Relaxed surfaces of Y2Hf2N3 (C2/m)

Miller indices refer to the conventional cell with roughly a = 11.5 Å, b = 3.4 Å, c = 5.7 Å, beta = 106.0°. A slab's termination, or an adsorbate's site, needn't be the most stable one. Unless it was free, the lattice is the bulk crystal's, which may come from another functional.

A (31-1) slab with O added as an adsorbate (Hf6N9OY6), relaxed in r2SCAN with the first 13 atoms held:
22
Lattice="6.6272 0 0 2.6888 6.5542 0 0 0 20.5431" pbc="T T F"
Hf 1.252 1.809 6.521
N 0.012 0.011 6.574
Y 4.706 1.564 6.613
N 2.838 3.306 6.617
N 6.39 3.287 6.582
Y 4.594 4.966 6.621
Hf 7.994 4.845 6.852
Hf 6.25 3.286 8.919
Y 0.235 0.07 9.012
N 4.914 1.569 9.022
Y 2.966 3.068 9.031
N 4.647 4.849 9.019
N 7.87 4.843 9.024
Hf 6.262 6.427 9.086
Hf 4.542 4.837 11.156
Y 5.102 1.56 11.398
O 6.133 3.482 11.384
Y 7.949 4.764 11.383
N 6.121 6.407 11.445
Hf 1.964 1.304 11.522
N 3.147 3.132 11.458
N 3.05 6.437 11.455

A (31-1) slab with O added as an adsorbate (Hf6N9OY6), relaxed in r2SCAN with the first 13 atoms held:
22
Lattice="6.6272 0 0 2.6888 6.5542 0 0 0 20.5431" pbc="T T F"
Hf 1.252 1.809 6.521
N 0.012 0.011 6.574
Y 4.706 1.564 6.613
N 2.838 3.306 6.617
N 6.39 3.287 6.582
Y 4.594 4.966 6.621
Hf 7.994 4.845 6.852
Hf 6.25 3.286 8.919
Y 0.235 0.07 9.012
N 4.914 1.569 9.022
Y 2.966 3.068 9.031
N 4.647 4.849 9.019
N 7.87 4.843 9.024
Hf 6.33 6.383 9.162
Hf 4.506 4.885 11.169
N 3.065 6.371 11.378
N 6.134 6.373 11.442
Y 5.268 1.651 11.535
N 3.267 3.134 11.482
Y 7.84 4.553 11.532
Hf 1.914 1.411 11.662
O 7.112 2.599 12.492
